Monoclinic Bi2Ge2S7 from first principles

Bi2Ge2S7 was built from Bi2Ge2O7 (C2/m; itself a constructed crystal) by replacing O by S.

How was it computed?
We optimised the atoms and lattice with plane-wave r2SCAN in VASP, keeping the symmetry. We then ran the hybrid HSE06 (VASP) on the result. For comparison we relaxed it with PBEsol (VASP).

Computing times, on virtual CPUs of a shared Intel Xeon server
Method | k-points | One run
r2SCAN (VASP) | 5×5×5 | 4.2 min on 4 CPUs
PBEsol (VASP) | 5×5×5 | 4.3 min on 2 CPUs
LAK (VASP) | 5×5×5 | 11 min on 1 CPU
MN15 (VASP) | 3×3×3 | 10 min on 16 CPUs
HSE06 (VASP) | 3×3×3 | 8.4 min on 16 CPUs
One run is the wall time to compute the 11-atom cell from scratch, at fixed geometry with those k-points, plus any analysis of its bands, orbitals and charges, which differs between methods.

A machine-learned potential finds that this structure, once disturbed, distorts and gains at least 55 meV per atom. Spin-orbit coupling is left out of the properties listed below, though the crystal holds Bi. The formation energy's elemental references include the S8 molecule. Optical values are for the mean permittivity over polarisations, from direct transitions, broadened by 0.1 eV or more, and lack excitons, local fields and phonons. They have a k-mesh of their own (8×8×8), which can leave them a few per cent off. For HSE06 they come from the transitions of r2SCAN, all moved by the difference between the direct gaps, which can jump by a few tenths of an eV where that gap changes its k-point or its bands. The onset of absorption is not the band gap. In tests on known crystals, it was typically 23% too low in PBEsol and 8% too low in r2SCAN, but 9% too high with the hybrid HSE06.

What does the calculation predict?
Property | r2SCAN | HSE06 | PBEsol
Band gap (eV) | 0.70 | 1.16 | 0.45
Formation energy (eV/atom) | −0.236 | n/a | −0.184
Volume per atom (Å³) | 26.30 | n/a | 25.61
Onset of strong absorption (10 per μm), in eV | 1.61 | 1.96 | 1.23

In r2SCAN the gap is indirect; the valence edge is mainly S p. MN15 typically makes a semiconductor's gap 1.1 eV too wide. The hybrid MN15 in the program VASP disagrees on the band gap, giving 2.85 eV.

What is known of its stability?
At 0 K, the machine-learned potential MACE-MPA-0 finds it unstable, with imaginary vibration at the zone centre (down to 148i cm⁻¹).

Where are the atoms?
The crystal is monoclinic (C2/m). Its primitive cell in extended XYZ format, in Å:
11
Lattice="4.5129 -5.4282 0.0308 4.5129 5.4282 0.0308 -1.0872 0 5.8981" pbc="T T T"
S -0.544 0 2.949
S 2.77 0 4.409
S 5.168 0 1.55
S 2.099 1.901 1.466
S 5.84 -1.901 4.494
S 5.84 1.901 4.494
S 2.099 -1.901 1.466
Ge 1.65 0 2.474
Ge 6.289 0 3.485
Bi 4.513 -2.176 0.031
Bi 4.513 2.176 0.031